Relaxed structures: I-42d MgGeAs2(001) on C2/m Ga2O3(100)

1 cell of MgGeAs2(001) on 2 of Ga2O3(100), with [100] along [001]; the film is strained by +2.3% and −2.3% in the plane and +0.2% along its normal. The learned potential PET-MAD placed the film on the substrate, for up to three pairs of terminations. DFT then relaxed up to 6 Å on each side of the interface, with the rest of the substrate held and the rest of the film rigid, and the same atoms of each slab alone.

The strained slab of I-42d MgGeAs2(001) alone (16 As, 8 Ge and 8 Mg atoms), relaxed in r2SCAN+rVV10:
32
Lattice="0 5.807 0 -6.0793 0 0 0 0 35.84" pbc="T T F"
As -1.295 1.675 7.058
Mg -2.92 5.311 7.795
Ge -5.167 1.289 8.03
As -4.261 3.411 9.056
As -1.32 0.833 9.364
Mg -5.592 5.087 10.548
Ge -2.715 2.399 10.665
As -4.081 0.883 12.004
As -1.321 3.833 12.022
Mg -5.74 2.357 13.387
Ge -2.7 5.26 13.412
As -1.18 0.775 14.789
As -4.22 3.938 14.789
Mg -2.7 2.357 16.191
Ge -5.739 5.26 16.166
As -4.383 0.905 17.562
As -1.016 3.808 17.562
Mg -2.7 5.26 18.933
Ge -5.74 2.356 18.958
As -1.18 1.034 20.335
As -4.22 3.679 20.334
Ge -2.7 2.357 21.711
Mg -5.739 5.26 21.736
As -4.056 0.905 23.107
As -1.344 3.808 23.107
Mg -5.754 2.386 24.517
Ge -2.692 5.24 24.475
As -1.23 0.764 25.904
As -4.146 3.917 25.941
Ge -5.398 5.668 27.059
Mg -2.965 2.007 27.405
As -5.004 1.271 28.781
